Relaxed structures from a DFT study of an adlayer of Cp on Si-terminated Mo3Si(110)

They can include metastable forms and reference structures, such as a clean host or a free molecule. Learned potentials proposed many of the starting structures, and made any amorphous part.

A slab (C5H5Mo48Si24), relaxed in rev-vdW-DF2 with the first 32 atoms held:
82
Lattice="11.9807 0 0 -3.9936 11.2955 0 0 0 25" pbc="T T F"
Si 5.99 0 6
Si 9.984 1.412 6
Si 1.997 2.824 6
Si 5.99 4.236 6
Si -1.997 5.648 6
Si 1.997 7.06 6
Si 5.99 8.472 6
Si -1.997 9.884 6
Mo 0.499 0.706 6.865
Mo 3.494 0.706 6.865
Mo -0.499 3.53 6.865
Mo 8.486 3.53 6.865
Mo 4.493 6.354 6.865
Mo 7.488 6.354 6.865
Mo 0.499 9.178 6.865
Mo 3.494 9.178 6.865
Mo 7.987 0.706 7.729
Mo 5.99 2.118 7.729
Mo 3.994 3.53 7.729
Mo 1.997 4.942 7.729
Mo 0 6.354 7.729
Mo -1.997 7.766 7.729
Mo 7.987 9.178 7.729
Mo 5.99 10.589 7.729
Mo 1.498 2.118 8.594
Mo 10.483 2.118 8.594
Mo 6.489 4.942 8.594
Mo 9.485 4.942 8.594
Mo 2.496 7.766 8.594
Mo 5.491 7.766 8.594
Mo -1.498 10.589 8.594
Mo 1.498 10.589 8.594
Si 0.023 0.003 9.431
Si 3.989 1.403 9.428
Si 7.993 2.831 9.422
Si -0.017 4.236 9.436
Si 4.006 5.666 9.444
Si 7.988 7.06 9.424
Si -0.003 8.486 9.434
Si 3.986 9.873 9.437
Mo 9.42 0.625 10.316
Mo 6.546 0.79 10.318
Mo 5.431 3.449 10.319
Mo 2.561 3.615 10.307
Mo 1.421 6.292 10.315
Mo -1.462 6.47 10.34
Mo 6.562 9.242 10.306
Mo -2.548 9.07 10.395
Mo 2.008 0.732 11.146
Mo 0 2.126 11.149
Mo 9.973 3.512 11.148
Mo 7.971 4.93 11.139
Mo 4 7.775 11.144
Mo 6.008 6.372 11.179
Mo 1.996 9.181 11.166
Mo 0.01 10.606 11.155
Mo 7.513 10.701 12.033
Mo 4.452 2.058 12.107
Mo 7.532 2.191 12.097
Mo 0.454 4.853 12.069
Mo 3.538 4.994 12.106
Mo 4.443 10.53 12.109
Mo -0.345 7.906 12.203
Mo 8.394 7.606 12.278
Si -1.944 5.638 12.627
Si 6.04 0.071 12.692
Si 9.928 1.351 12.686
Si 2.049 2.894 12.684
Si 5.946 4.179 12.69
Si 2.007 6.983 12.682
Si 6.017 8.57 12.687
Si -2.022 9.959 12.695
C -2.326 6.794 14.373
C 8.849 8.051 14.378
C -0.9 7.207 14.547
C -2.156 9.23 14.488
C -0.802 8.59 14.559
H -0.117 6.513 14.842
H 0.109 9.146 14.786
H 9.273 5.968 14.989
H 7.974 8.073 15.033
H -2.377 9.956 15.284

A slab (C5H5Mo48Si24), relaxed in rev-vdW-DF2 with the first 32 atoms held:
82
Lattice="11.9807 0 0 -3.9936 11.2955 0 0 0 25" pbc="T T F"
Si 5.99 0 6
Si 9.984 1.412 6
Si 1.997 2.824 6
Si 5.99 4.236 6
Si -1.997 5.648 6
Si 1.997 7.06 6
Si 5.99 8.472 6
Si -1.997 9.884 6
Mo 0.499 0.706 6.865
Mo 3.494 0.706 6.865
Mo -0.499 3.53 6.865
Mo 8.486 3.53 6.865
Mo 4.493 6.354 6.865
Mo 7.488 6.354 6.865
Mo 0.499 9.178 6.865
Mo 3.494 9.178 6.865
Mo 7.987 0.706 7.729
Mo 5.99 2.118 7.729
Mo 3.994 3.53 7.729
Mo 1.997 4.942 7.729
Mo 0 6.354 7.729
Mo -1.997 7.766 7.729
Mo 7.987 9.178 7.729
Mo 5.99 10.589 7.729
Mo 1.498 2.118 8.594
Mo 10.483 2.118 8.594
Mo 6.489 4.942 8.594
Mo 9.485 4.942 8.594
Mo 2.496 7.766 8.594
Mo 5.491 7.766 8.594
Mo -1.498 10.589 8.594
Mo 1.498 10.589 8.594
Si 3.988 1.4 9.434
Si 7.996 2.833 9.438
Si -0.007 4.219 9.435
Si 4.003 5.659 9.432
Si 7.982 7.057 9.449
Si 0.009 8.485 9.438
Si 3.984 9.871 9.438
Si 0.001 0.006 9.451
Mo 9.437 0.617 10.32
Mo 6.545 0.79 10.318
Mo 5.431 3.445 10.321
Mo 2.557 3.614 10.319
Mo 1.442 6.264 10.315
Mo -1.434 6.43 10.305
Mo -2.555 9.117 10.333
Mo 6.544 9.268 10.311
Mo 2.004 0.711 11.143
Mo 0.004 2.116 11.159
Mo 9.984 3.531 11.159
Mo 7.985 4.932 11.16
Mo 5.984 6.347 11.159
Mo 3.992 7.761 11.155
Mo 1.991 9.174 11.158
Mo -0.003 10.594 11.158
Mo 4.447 2.053 12.109
Mo 7.526 2.177 12.11
Mo 0.453 4.877 12.104
Mo 3.542 5.009 12.103
Mo 8.433 7.69 12.053
Mo -0.455 7.823 12.076
Mo 4.436 10.507 12.09
Mo 7.57 10.7 12.173
Si 6.035 0.058 12.688
Si 9.922 1.351 12.68
Si 2.043 2.887 12.687
Si 5.944 4.169 12.693
Si -1.952 5.717 12.682
Si 1.948 6.995 12.684
Si 6.045 8.546 12.669
Si -1.988 9.845 12.777
H 0.441 0.813 14.415
C -3.466 11.041 14.617
C -2.173 10.324 14.735
H -1.259 10.878 14.976
C 7.517 10.203 15.107
H 6.465 10.463 15.198
C -2.498 9.069 15.401
H -1.771 8.293 15.636
C 8.119 8.979 15.563
H 7.576 8.124 15.961

A slab (C5H5Mo48Si24), relaxed in rev-vdW-DF2 with the first 32 atoms held:
82
Lattice="11.9807 0 0 -3.9936 11.2955 0 0 0 25" pbc="T T F"
Si 5.99 0 6
Si 9.984 1.412 6
Si 1.997 2.824 6
Si 5.99 4.236 6
Si -1.997 5.648 6
Si 1.997 7.06 6
Si 5.99 8.472 6
Si -1.997 9.884 6
Mo 0.499 0.706 6.865
Mo 3.494 0.706 6.865
Mo -0.499 3.53 6.865
Mo 8.486 3.53 6.865
Mo 4.493 6.354 6.865
Mo 7.488 6.354 6.865
Mo 0.499 9.178 6.865
Mo 3.494 9.178 6.865
Mo 7.987 0.706 7.729
Mo 5.99 2.118 7.729
Mo 3.994 3.53 7.729
Mo 1.997 4.942 7.729
Mo 0 6.354 7.729
Mo -1.997 7.766 7.729
Mo 7.987 9.178 7.729
Mo 5.99 10.589 7.729
Mo 1.498 2.118 8.594
Mo 10.483 2.118 8.594
Mo 6.489 4.942 8.594
Mo 9.485 4.942 8.594
Mo 2.496 7.766 8.594
Mo 5.491 7.766 8.594
Mo -1.498 10.589 8.594
Mo 1.498 10.589 8.594
Si 0.014 0.002 9.434
Si 3.986 1.405 9.428
Si 8 2.842 9.444
Si -0.007 4.225 9.437
Si 3.998 5.656 9.422
Si 7.988 7.06 9.424
Si -0.005 8.494 9.431
Si 3.999 9.868 9.436
Mo 9.452 0.613 10.315
Mo 6.548 0.796 10.307
Mo 5.434 3.446 10.319
Mo 2.557 3.611 10.319
Mo 1.443 6.266 10.315
Mo -1.461 6.444 10.306
Mo 6.587 9.25 10.339
Mo -2.58 9.093 10.395
Mo 9.99 3.539 11.144
Mo 5.984 6.334 11.138
Mo 3.979 7.749 11.148
Mo 2.004 9.18 11.149
Mo 0.021 10.609 11.146
Mo 2.008 0.721 11.155
Mo 0.004 2.119 11.166
Mo 7.998 4.965 11.179
Mo -0.403 7.827 12.033
Mo 4.45 2.06 12.107
Mo 7.522 2.176 12.106
Mo 0.46 4.875 12.109
Mo 3.549 5.007 12.097
Mo 4.425 10.517 12.069
Mo 7.566 10.781 12.203
Mo 8.366 7.625 12.278
Si 5.963 8.516 12.625
Si 6.039 0.072 12.684
Si 9.908 1.396 12.683
Si 2.047 2.895 12.693
Si 5.952 4.176 12.69
Si -1.913 5.706 12.688
Si 1.958 6.987 12.686
Si -1.918 9.885 12.697
C 8.632 8.205 14.379
C 7.177 8.536 14.374
C -2.57 9.522 14.488
C 7.082 10.017 14.549
C -3.632 10.579 14.559
H 0.575 0.329 14.787
H 6.163 10.52 14.841
H 8.951 7.389 15.033
H 6.527 7.895 14.986
H -1.814 9.561 15.287

A slab (C5H5Mo48Si24), relaxed in rev-vdW-DF2 with the first 32 atoms held:
82
Lattice="11.9807 0 0 -3.9936 11.2955 0 0 0 25" pbc="T T F"
Si 5.99 0 6
Si 9.984 1.412 6
Si 1.997 2.824 6
Si 5.99 4.236 6
Si -1.997 5.648 6
Si 1.997 7.06 6
Si 5.99 8.472 6
Si -1.997 9.884 6
Mo 0.499 0.706 6.865
Mo 3.494 0.706 6.865
Mo -0.499 3.53 6.865
Mo 8.486 3.53 6.865
Mo 4.493 6.354 6.865
Mo 7.488 6.354 6.865
Mo 0.499 9.178 6.865
Mo 3.494 9.178 6.865
Mo 7.987 0.706 7.729
Mo 5.99 2.118 7.729
Mo 3.994 3.53 7.729
Mo 1.997 4.942 7.729
Mo 0 6.354 7.729
Mo -1.997 7.766 7.729
Mo 7.987 9.178 7.729
Mo 5.99 10.589 7.729
Mo 1.498 2.118 8.594
Mo 10.483 2.118 8.594
Mo 6.489 4.942 8.594
Mo 9.485 4.942 8.594
Mo 2.496 7.766 8.594
Mo 5.491 7.766 8.594
Mo -1.498 10.589 8.594
Mo 1.498 10.589 8.594
Si 0.012 0.013 9.434
Si 3.991 1.408 9.449
Si 7.991 2.834 9.442
Si -0.005 4.224 9.438
Si 4.004 5.662 9.44
Si 7.978 7.045 9.434
Si 0.009 8.483 9.435
Si 3.984 9.871 9.439
Mo 9.431 0.619 10.308
Mo 6.53 0.785 10.332
Mo 5.422 3.447 10.32
Mo 2.567 3.605 10.32
Mo 1.439 6.271 10.319
Mo -1.435 6.44 10.32
Mo -2.555 9.091 10.311
Mo 6.555 9.26 10.315
Mo 0.001 10.585 11.15
Mo 1.999 0.704 11.153
Mo -0.002 2.117 11.159
Mo 9.992 3.537 11.158
Mo 7.991 4.954 11.159
Mo 5.995 6.357 11.16
Mo 3.997 7.773 11.162
Mo 1.992 9.178 11.157
Mo 7.553 2.208 12.036
Mo 0.452 4.888 12.111
Mo 3.555 5.017 12.099
Mo 8.445 7.709 12.106
Mo -0.454 7.833 12.107
Mo 4.45 10.534 12.088
Mo 7.534 10.655 12.102
Mo 4.389 1.987 12.166
Si 9.932 1.35 12.684
Si 2.027 2.907 12.675
Si 5.944 4.156 12.684
Si -1.95 5.718 12.691
Si 1.958 6.996 12.686
Si 6.036 8.541 12.686
Si -2.037 9.829 12.675
Si 6.021 0.001 12.773
C 4.57 1.279 14.696
H 4.809 2.345 14.703
C 5.587 0.196 14.758
C 3.347 0.718 15.053
H 2.398 1.25 15.108
H 6.581 0.414 15.164
C 0.874 10.315 15.204
H 1.326 9.334 15.343
C -0.466 10.628 15.342
H -1.255 9.938 15.641

A slab (C5H5Mo48Si24), relaxed in rev-vdW-DF2 with the first 32 atoms held:
82
Lattice="11.9807 0 0 -3.9936 11.2955 0 0 0 25" pbc="T T F"
Si 5.99 0 6
Si 9.984 1.412 6
Si 1.997 2.824 6
Si 5.99 4.236 6
Si -1.997 5.648 6
Si 1.997 7.06 6
Si 5.99 8.472 6
Si -1.997 9.884 6
Mo 0.499 0.706 6.865
Mo 3.494 0.706 6.865
Mo -0.499 3.53 6.865
Mo 8.486 3.53 6.865
Mo 4.493 6.354 6.865
Mo 7.488 6.354 6.865
Mo 0.499 9.178 6.865
Mo 3.494 9.178 6.865
Mo 7.987 0.706 7.729
Mo 5.99 2.118 7.729
Mo 3.994 3.53 7.729
Mo 1.997 4.942 7.729
Mo 0 6.354 7.729
Mo -1.997 7.766 7.729
Mo 7.987 9.178 7.729
Mo 5.99 10.589 7.729
Mo 1.498 2.118 8.594
Mo 10.483 2.118 8.594
Mo 6.489 4.942 8.594
Mo 9.485 4.942 8.594
Mo 2.496 7.766 8.594
Mo 5.491 7.766 8.594
Mo -1.498 10.589 8.594
Mo 1.498 10.589 8.594
Si 0.012 0.018 9.444
Si 3.994 1.413 9.424
Si 7.984 2.838 9.434
Si -0.007 4.226 9.437
Si 4.016 5.651 9.431
Si 7.983 7.051 9.428
Si 0.006 8.479 9.422
Si 3.977 9.884 9.436
Mo 9.408 0.644 10.315
Mo 6.525 0.822 10.339
Mo 2.568 3.595 10.306
Mo 1.433 6.273 10.315
Mo -1.442 6.438 10.318
Mo -2.556 9.097 10.319
Mo 6.555 9.264 10.307
Mo 5.44 3.423 10.395
Mo 0.007 2.127 11.144
Mo 6.002 6.381 11.145
Mo 3.993 7.774 11.149
Mo 1.986 9.16 11.149
Mo -0.016 10.578 11.139
Mo 2.015 0.725 11.179
Mo 9.984 3.534 11.166
Mo 7.998 4.958 11.154
Mo 3.52 5.053 12.032
Mo 0.449 4.883 12.109
Mo 8.446 7.707 12.107
Mo -0.456 7.839 12.097
Mo 4.446 10.502 12.069
Mo 7.531 10.642 12.106
Mo 7.643 2.257 12.202
Mo 4.402 1.961 12.28
Si 2.048 11.288 12.626
Si 9.994 1.336 12.682
Si 2.024 2.923 12.687
Si 5.967 4.315 12.695
Si -1.947 5.719 12.692
Si 1.941 6.999 12.685
Si 6.042 8.543 12.684
Si -2.041 9.828 12.69
C 5.652 1.153 14.375
C 4.858 2.415 14.381
C 7.081 1.554 14.55
C 5.843 3.586 14.488
C 7.193 2.936 14.557
H 7.858 0.853 14.844
H 8.108 3.484 14.785
H 5.264 0.326 14.986
H 3.982 2.447 15.032
H 5.63 4.314 15.284

A slab (C10H10Mo48Si24), relaxed in rev-vdW-DF2 with the first 32 atoms held:
92
Lattice="11.9807 0 0 -3.9936 11.2955 0 0 0 25" pbc="T T F"
Si 5.99 0 6
Si 9.984 1.412 6
Si 1.997 2.824 6
Si 5.99 4.236 6
Si -1.997 5.648 6
Si 1.997 7.06 6
Si 5.99 8.472 6
Si -1.997 9.884 6
Mo 0.499 0.706 6.865
Mo 3.494 0.706 6.865
Mo -0.499 3.53 6.865
Mo 8.486 3.53 6.865
Mo 4.493 6.354 6.865
Mo 7.488 6.354 6.865
Mo 0.499 9.178 6.865
Mo 3.494 9.178 6.865
Mo 7.987 0.706 7.729
Mo 5.99 2.118 7.729
Mo 3.994 3.53 7.729
Mo 1.997 4.942 7.729
Mo 0 6.354 7.729
Mo -1.997 7.766 7.729
Mo 7.987 9.178 7.729
Mo 5.99 10.589 7.729
Mo 1.498 2.118 8.594
Mo 10.483 2.118 8.594
Mo 6.489 4.942 8.594
Mo 9.485 4.942 8.594
Mo 2.496 7.766 8.594
Mo 5.491 7.766 8.594
Mo -1.498 10.589 8.594
Mo 1.498 10.589 8.594
Si 3.998 1.414 9.412
Si 7.98 2.84 9.418
Si -0.001 4.235 9.433
Si 4.009 5.652 9.443
Si 7.988 7.064 9.412
Si -0.002 8.488 9.443
Si 3.991 9.879 9.434
Si -3.976 11.294 9.418
Mo 9.427 0.624 10.315
Mo 6.519 0.794 10.305
Mo 2.601 3.597 10.332
Mo 1.45 6.286 10.312
Mo -1.469 6.474 10.333
Mo 6.563 9.234 10.305
Mo 5.41 3.449 10.391
Mo -2.546 9.073 10.39
Mo 2 0.709 11.125
Mo -0.012 2.113 11.137
Mo 9.983 3.517 11.137
Mo 7.989 4.946 11.125
Mo 4.006 7.777 11.143
Mo 2.003 9.193 11.143
Mo 6.017 6.385 11.175
Mo 0.021 10.625 11.175
Mo 7.584 2.186 12.024
Mo 0.436 4.851 12.036
Mo 7.52 10.703 12.024
Mo 4.447 10.524 12.108
Mo 3.569 5.122 12.2
Mo -0.354 7.897 12.2
Mo 4.386 1.981 12.277
Mo 8.393 7.618 12.276
Si 1.984 2.872 12.621
Si -1.945 5.65 12.624
Si 6.08 0.065 12.693
Si 9.936 1.344 12.686
Si 6.07 4.236 12.699
Si 1.984 7.041 12.668
Si 6.022 8.577 12.694
Si -2.025 9.957 12.697
C 4.637 2.563 14.377
C 3.178 2.885 14.376
C -2.317 6.778 14.377
C 8.86 8.039 14.375
C 5.409 3.885 14.487
C 3.075 4.365 14.545
C 4.34 4.938 14.545
C -0.891 7.19 14.544
C -0.788 8.574 14.542
C -2.143 9.218 14.486
H 2.155 4.861 14.842
H 4.547 5.985 14.771
H -0.11 6.497 14.843
H 0.126 9.129 14.764
H 4.961 1.751 15.034
H 2.535 2.244 14.998
H 9.284 5.958 15.006
H 7.988 8.066 15.034
H 6.152 3.927 15.3
H -2.359 9.931 15.297

A slab (C10H10Mo48Si24), relaxed in rev-vdW-DF2 with the first 32 atoms held:
92
Lattice="11.9807 0 0 -3.9936 11.2955 0 0 0 25" pbc="T T F"
Si 5.99 0 6
Si 9.984 1.412 6
Si 1.997 2.824 6
Si 5.99 4.236 6
Si -1.997 5.648 6
Si 1.997 7.06 6
Si 5.99 8.472 6
Si -1.997 9.884 6
Mo 0.499 0.706 6.865
Mo 3.494 0.706 6.865
Mo -0.499 3.53 6.865
Mo 8.486 3.53 6.865
Mo 4.493 6.354 6.865
Mo 7.488 6.354 6.865
Mo 0.499 9.178 6.865
Mo 3.494 9.178 6.865
Mo 7.987 0.706 7.729
Mo 5.99 2.118 7.729
Mo 3.994 3.53 7.729
Mo 1.997 4.942 7.729
Mo 0 6.354 7.729
Mo -1.997 7.766 7.729
Mo 7.987 9.178 7.729
Mo 5.99 10.589 7.729
Mo 1.498 2.118 8.594
Mo 10.483 2.118 8.594
Mo 6.489 4.942 8.594
Mo 9.485 4.942 8.594
Mo 2.496 7.766 8.594
Mo 5.491 7.766 8.594
Mo -1.498 10.589 8.594
Mo 1.498 10.589 8.594
Si 0.009 0.01 9.434
Si 3.989 1.413 9.447
Si 7.994 2.836 9.434
Si -0.01 4.222 9.439
Si 7.99 7.055 9.447
Si 3.983 9.868 9.432
Si 3.991 5.651 9.452
Si 0.004 8.47 9.452
Mo 9.423 0.618 10.313
Mo 6.552 0.782 10.307
Mo 5.431 3.467 10.332
Mo 2.549 3.615 10.313
Mo 1.441 6.273 10.321
Mo -1.435 6.432 10.313
Mo -2.535 9.1 10.332
Mo 6.541 9.262 10.307
Mo 5.99 6.352 11.143
Mo -0.001 10.589 11.143
Mo 1.994 0.698 11.156
Mo -0.004 2.106 11.152
Mo 9.974 3.522 11.152
Mo 7.98 4.937 11.156
Mo 3.998 7.764 11.155
Mo 1.994 9.182 11.155
Mo 4.441 2.044 12.058
Mo 7.532 2.176 12.079
Mo 0.429 4.843 12.077
Mo 8.434 7.692 12.058
Mo 4.447 10.525 12.103
Mo 7.528 10.651 12.079
Mo 3.574 5.041 12.177
Mo -0.432 7.874 12.177
Si 6.034 0.069 12.681
Si 9.936 1.344 12.683
Si 2.045 2.896 12.673
Si -1.945 5.718 12.673
Si 1.944 6.986 12.667
Si 6.042 8.536 12.681
Si 5.997 4.191 12.777
Si -2.041 9.875 12.777
H 4.415 6.455 14.415
H 0.621 9.136 14.416
C 4.519 5.391 14.628
C -0.417 8.88 14.628
C 5.821 4.692 14.739
C -1.509 9.876 14.739
H 6.734 5.259 14.953
H -1.277 10.926 14.952
C 3.537 4.542 15.131
C -0.892 7.672 15.131
H 2.48 4.782 15.219
H -0.315 6.755 15.22
C 5.522 3.44 15.416
C -2.591 9.178 15.416
H 6.263 2.675 15.648
C 4.16 3.331 15.59
C -2.241 7.858 15.59
H 8.423 9.623 15.648
H 3.632 2.471 15.999
H 9.104 7.074 15.999

A slab (C10H10Mo48Si24), relaxed in rev-vdW-DF2 with the first 32 atoms held:
92
Lattice="11.9807 0 0 -3.9936 11.2955 0 0 0 25" pbc="T T F"
Si 5.99 0 6
Si 9.984 1.412 6
Si 1.997 2.824 6
Si 5.99 4.236 6
Si -1.997 5.648 6
Si 1.997 7.06 6
Si 5.99 8.472 6
Si -1.997 9.884 6
Mo 0.499 0.706 6.865
Mo 3.494 0.706 6.865
Mo -0.499 3.53 6.865
Mo 8.486 3.53 6.865
Mo 4.493 6.354 6.865
Mo 7.488 6.354 6.865
Mo 0.499 9.178 6.865
Mo 3.494 9.178 6.865
Mo 7.987 0.706 7.729
Mo 5.99 2.118 7.729
Mo 3.994 3.53 7.729
Mo 1.997 4.942 7.729
Mo 0 6.354 7.729
Mo -1.997 7.766 7.729
Mo 7.987 9.178 7.729
Mo 5.99 10.589 7.729
Mo 1.498 2.118 8.594
Mo 10.483 2.118 8.594
Mo 6.489 4.942 8.594
Mo 9.485 4.942 8.594
Mo 2.496 7.766 8.594
Mo 5.491 7.766 8.594
Mo -1.498 10.589 8.594
Mo 1.498 10.589 8.594
Si 0.02 0.003 9.441
Si 3.997 1.417 9.409
Si 7.979 2.835 9.426
Si -0.019 4.236 9.432
Si 4.013 5.648 9.432
Si 7.995 7.048 9.426
Si -0.003 8.466 9.41
Si 3.974 9.881 9.441
Mo 9.404 0.646 10.304
Mo 6.52 0.819 10.339
Mo 2.574 3.586 10.302
Mo 1.42 6.297 10.301
Mo -2.526 9.065 10.339
Mo 6.571 9.237 10.304
Mo 5.443 3.422 10.393
Mo -1.449 6.461 10.393
Mo 0.006 2.118 11.134
Mo 9.975 3.508 11.148
Mo 6 6.375 11.148
Mo 3.988 7.765 11.134
Mo 0 10.589 11.11
Mo 2.026 0.74 11.165
Mo 7.987 4.941 11.153
Mo 1.968 9.143 11.165
Mo 0.466 4.834 12.033
Mo 3.528 5.049 12.033
Mo 4.448 10.508 12.062
Mo 7.534 10.671 12.062
Mo 7.64 2.247 12.204
Mo 8.335 7.636 12.204
Mo 4.409 1.964 12.275
Mo -0.414 7.917 12.275
Si -2.045 9.899 12.627
Si 2.046 11.279 12.627
Si 9.988 1.328 12.681
Si 2.037 2.919 12.683
Si 5.965 4.301 12.701
Si -1.971 5.582 12.701
Si 1.957 6.964 12.683
Si 5.987 8.555 12.681
C 5.652 1.123 14.377
C 4.874 2.398 14.378
C -0.879 7.484 14.378
C -1.658 8.759 14.377
C 7.085 1.507 14.547
C 5.873 3.559 14.493
C -1.878 6.324 14.494
C 8.89 8.376 14.547
C 7.215 2.888 14.552
C 8.761 6.994 14.553
H 7.856 0.794 14.832
H 8.141 3.418 14.785
H 7.835 6.465 14.785
H 8.119 9.088 14.831
H 5.256 0.307 14.998
H 3.998 2.441 15.031
H -0.004 7.442 15.031
H -1.262 9.575 14.999
H 5.668 4.274 15.305
H -1.673 5.608 15.306

A slab (C10H10Mo48Si24), relaxed in rev-vdW-DF2 with the first 32 atoms held:
92
Lattice="11.9807 0 0 -3.9936 11.2955 0 0 0 25" pbc="T T F"
Si 5.99 0 6
Si 9.984 1.412 6
Si 1.997 2.824 6
Si 5.99 4.236 6
Si -1.997 5.648 6
Si 1.997 7.06 6
Si 5.99 8.472 6
Si -1.997 9.884 6
Mo 0.499 0.706 6.865
Mo 3.494 0.706 6.865
Mo -0.499 3.53 6.865
Mo 8.486 3.53 6.865
Mo 4.493 6.354 6.865
Mo 7.488 6.354 6.865
Mo 0.499 9.178 6.865
Mo 3.494 9.178 6.865
Mo 7.987 0.706 7.729
Mo 5.99 2.118 7.729
Mo 3.994 3.53 7.729
Mo 1.997 4.942 7.729
Mo 0 6.354 7.729
Mo -1.997 7.766 7.729
Mo 7.987 9.178 7.729
Mo 5.99 10.589 7.729
Mo 1.498 2.118 8.594
Mo 10.483 2.118 8.594
Mo 6.489 4.942 8.594
Mo 9.485 4.942 8.594
Mo 2.496 7.766 8.594
Mo 5.491 7.766 8.594
Mo -1.498 10.589 8.594
Mo 1.498 10.589 8.594
Si 0.014 0.016 9.445
Si 3.994 1.415 9.421
Si 7.982 2.837 9.429
Si -0.006 4.226 9.438
Si 4.013 5.648 9.431
Si 7.992 7.059 9.44
Si 0.003 8.469 9.436
Si 3.973 9.886 9.434
Mo 9.402 0.646 10.312
Mo 6.522 0.822 10.343
Mo 2.571 3.589 10.307
Mo 1.427 6.281 10.318
Mo -1.433 6.434 10.312
Mo -2.529 9.104 10.333
Mo 6.545 9.263 10.293
Mo 5.439 3.42 10.396
Mo 0.007 2.12 11.139
Mo 5.993 6.373 11.144
Mo 3.995 7.773 11.145
Mo 1.984 9.162 11.146
Mo -0.013 10.585 11.122
Mo 2.02 0.72 11.18
Mo 9.983 3.529 11.159
Mo 7.994 4.949 11.151
Mo 3.52 5.045 12.039
Mo 0.439 4.866 12.094
Mo 8.438 7.692 12.053
Mo 4.448 10.496 12.065
Mo 7.529 10.636 12.076
Mo 7.647 2.257 12.203
Mo -0.426 7.882 12.164
Mo 4.401 1.961 12.283
Si 2.052 11.286 12.628
Si 9.998 1.329 12.678
Si 2.021 2.921 12.69
Si 5.966 4.308 12.7
Si -1.939 5.729 12.674
Si 1.953 6.985 12.676
Si 6.049 8.543 12.679
Si -2.032 9.882 12.777
C 5.671 1.13 14.383
C 4.872 2.393 14.381
H 0.63 9.185 14.389
C 5.854 3.567 14.49
C 7.098 1.536 14.552
C 7.206 2.918 14.554
C -0.398 8.912 14.624
C -1.519 9.873 14.746
H 7.879 0.837 14.839
H 8.122 3.468 14.777
H 5.292 0.312 15.013
H 4 2.424 15.042
H -1.328 10.927 14.979
C -0.834 7.683 15.111
H -0.226 6.785 15.186
H 5.642 4.289 15.293
C -2.577 9.133 15.42
C -2.186 7.824 15.58
H 8.423 9.545 15.655
H 9.182 7.016 15.977

A slab (C15H15Mo48Si24), relaxed in rev-vdW-DF2 with the first 32 atoms held:
102
Lattice="11.9807 0 0 -3.9936 11.2955 0 0 0 25" pbc="T T F"
Si 5.99 0 6
Si 9.984 1.412 6
Si 1.997 2.824 6
Si 5.99 4.236 6
Si -1.997 5.648 6
Si 1.997 7.06 6
Si 5.99 8.472 6
Si -1.997 9.884 6
Mo 0.499 0.706 6.865
Mo 3.494 0.706 6.865
Mo -0.499 3.53 6.865
Mo 8.486 3.53 6.865
Mo 4.493 6.354 6.865
Mo 7.488 6.354 6.865
Mo 0.499 9.178 6.865
Mo 3.494 9.178 6.865
Mo 7.987 0.706 7.729
Mo 5.99 2.118 7.729
Mo 3.994 3.53 7.729
Mo 1.997 4.942 7.729
Mo 0 6.354 7.729
Mo -1.997 7.766 7.729
Mo 7.987 9.178 7.729
Mo 5.99 10.589 7.729
Mo 1.498 2.118 8.594
Mo 10.483 2.118 8.594
Mo 6.489 4.942 8.594
Mo 9.485 4.942 8.594
Mo 2.496 7.766 8.594
Mo 5.491 7.766 8.594
Mo -1.498 10.589 8.594
Mo 1.498 10.589 8.594
Si 3.997 1.411 9.42
Si 7.988 2.826 9.418
Si 0.004 4.239 9.424
Si 4.005 5.651 9.434
Si 7.98 7.074 9.409
Si -0.007 8.48 9.436
Si 4.005 9.883 9.428
Si 7.989 11.283 9.406
Mo 9.451 0.598 10.341
Mo 6.521 0.777 10.298
Mo 2.604 3.59 10.332
Mo 1.463 6.284 10.31
Mo -1.464 6.466 10.335
Mo 5.402 3.456 10.379
Mo -2.562 9.104 10.389
Mo 6.56 9.251 10.386
Mo 1.989 0.693 11.139
Mo 0.007 2.113 11.118
Mo 9.99 3.532 11.12
Mo 7.987 4.947 11.107
Mo 4.007 7.778 11.143
Mo 2.004 9.188 11.144
Mo 6.003 6.357 11.163
Mo 0.002 10.599 11.158
Mo 7.558 2.216 11.99
Mo 0.451 4.837 12.022
Mo 3.57 5.118 12.2
Mo 8.429 7.592 12.2
Mo -0.328 7.877 12.179
Mo 4.316 10.468 12.177
Mo 7.554 10.768 12.191
Mo 4.396 2.003 12.271
Si 9.92 1.453 12.629
Si 1.988 2.865 12.626
Si -1.93 5.612 12.625
Si 5.999 0.076 12.672
Si 6.065 4.233 12.705
Si 1.999 7.034 12.666
Si 6.022 8.433 12.72
Si -2.018 9.931 12.725
C 8.94 7.934 14.307
C 7.033 10.437 14.304
C 10.248 0.437 14.369
C 4.639 2.584 14.376
C 3.174 2.888 14.382
C -2.271 6.634 14.364
C 5.402 3.912 14.498
C 3.06 4.368 14.545
C 4.319 4.953 14.543
C -0.688 8.391 14.538
C -2.016 9.079 14.464
C 6.013 9.287 14.462
C 4.683 9.968 14.547
C 8.824 0.047 14.574
C -0.844 7.015 14.563
H 8.048 0.767 14.827
H 2.134 4.858 14.835
H 4.513 6.004 14.769
H -0.075 6.292 14.829
H 0.242 8.912 14.77
H 3.754 9.441 14.775
H 10.66 1.216 15.03
H 4.966 1.774 15.033
H 2.543 2.246 15.016
H 9.294 5.856 15.024
H 8.085 7.979 14.988
H 7.888 10.393 14.986
H 6.131 3.964 15.323
H 6.209 8.603 15.308
H -2.203 9.76 15.314
